Relaxed structures from a DFT study of one Ru atom on free-standing monolayer h-BN with a four-atom hole (one B and its three neighbours)

They can include metastable forms and reference structures, such as a clean host or a free molecule. Learned potentials proposed many of the starting structures, and made any amorphous part.

A slab (B35N33Ru), relaxed in r2SCAN+rVV10:
69
Lattice="14.9964 0 0 -7.4982 12.9873 0 0 0 14" pbc="T T F"
B 2.395 0.009 0.026
B 4.951 0.002 0.025
N 12.686 1.319 0.028
N 4.972 1.445 0.026
N 7.513 1.431 0.026
N 10.066 1.41 0.026
N 2.431 1.47 0.03
B -1.052 2.115 0.03
B 8.786 2.136 0.026
B 11.357 2.086 0.027
B 1.132 2.161 0.03
B 3.712 2.171 0.028
B 6.244 2.15 0.026
N 11.297 3.543 0.027
N -1.211 3.558 0.03
N 1.23 3.601 0.03
N 3.739 3.609 0.028
N 6.252 3.594 0.026
N 8.772 3.579 0.026
B -2.472 4.289 0.028
B 0.001 4.34 0.029
B 2.489 4.32 0.029
B 4.997 4.319 0.027
B 7.51 4.308 0.026
B 10.028 4.289 0.026
N -2.501 5.746 0.028
N 10.002 5.744 0.026
N -0.013 5.774 0.028
N 2.486 5.766 0.028
N 4.992 5.761 0.027
N 7.499 5.754 0.026
B -1.267 6.493 0.028
B 1.238 6.493 0.028
B 3.74 6.484 0.027
B 6.244 6.478 0.026
B 8.745 6.483 0.025
B 11.24 6.483 0.026
N -3.781 7.937 0.026
N -1.278 7.938 0.026
N 1.229 7.934 0.026
N 3.735 7.929 0.026
N 6.23 7.922 0.025
N 8.72 7.937 0.025
B 2.482 8.646 0.026
B -2.535 8.666 0.026
B -0.026 8.658 0.026
B 4.989 8.65 0.025
B 7.461 8.665 0.024
B 9.957 8.68 0.025
N -5.07 10.133 0.025
N -2.546 10.113 0.025
N -0.028 10.103 0.025
N 2.479 10.089 0.025
N 4.983 10.1 0.025
N 7.427 10.124 0.024
B -3.81 10.842 0.025
B -1.287 10.827 0.025
B 1.229 10.816 0.025
B 3.728 10.794 0.025
B 6.183 10.904 0.024
B 8.667 10.896 0.024
N 3.799 12.234 0.024
N -3.819 12.287 0.024
N -1.277 12.27 0.025
N 1.26 12.258 0.025
Ru -7.169 12.811 0.023
B 5.128 12.818 0.025
B -0.006 12.976 0.025
B 2.536 12.961 0.025

A slab (B35N33Ru), relaxed in r2SCAN+rVV10:
69
Lattice="14.9964 0 0 -7.4982 12.9873 0 0 0 14" pbc="T T F"
B 2.385 0.023 0
B 4.95 0.014 0.001
B 7.494 0.001 0.001
N 12.69 1.332 0.002
N 7.516 1.443 0.001
N 10.069 1.423 0.002
N 2.435 1.483 0.001
N 4.975 1.457 0.001
B -1.049 2.127 0.001
B 8.789 2.148 0.002
B 11.36 2.099 0.002
B 1.137 2.17 0.001
B 3.715 2.183 0.001
B 6.247 2.162 0.001
N -1.207 3.57 0.001
N 1.234 3.611 0.001
N 3.743 3.621 0.001
N 6.256 3.606 0.002
N 8.776 3.591 0.002
N 11.3 3.555 0.002
B -2.468 4.301 0.002
B 2.492 4.331 0.001
B 5.001 4.331 0.002
B 7.514 4.319 0.002
B 10.032 4.3 0.002
B 0.006 4.351 0.001
N -2.497 5.757 0.001
N -0.009 5.786 0.001
N 2.49 5.777 0.001
N 4.996 5.773 0.002
N 7.503 5.766 0.003
N 10.006 5.755 0.002
B -1.263 6.505 0.001
B 1.242 6.505 0.001
B 3.743 6.496 0.002
B 6.248 6.49 0.003
B 8.749 6.495 0.003
B 11.245 6.494 0.002
N -3.775 7.947 0.002
N -1.274 7.95 0.001
N 1.233 7.946 0.001
N 3.739 7.941 0.002
N 6.233 7.935 0.003
N 8.724 7.949 0.003
B -2.531 8.678 0.001
B -0.022 8.67 0.001
B 2.485 8.659 0.001
B 4.992 8.662 0.003
B 7.465 8.678 0.003
B 9.964 8.688 0.002
N -5.061 10.141 0.002
N -2.542 10.125 0.001
N -0.025 10.115 0.001
N 2.482 10.101 0.002
N 4.986 10.112 0.003
N 7.432 10.138 0.003
B -1.284 10.839 0.001
B 1.232 10.828 0.001
B 3.731 10.806 0.002
B -3.805 10.856 0.001
B 6.183 10.917 0.003
B 8.68 10.898 0.002
N 3.801 12.247 0.002
N -3.822 12.301 0
N -1.276 12.283 0.001
N 1.262 12.27 0.002
Ru -7.192 12.775 0.001
B 5.131 12.83 0.002
B 2.538 12.973 0.002
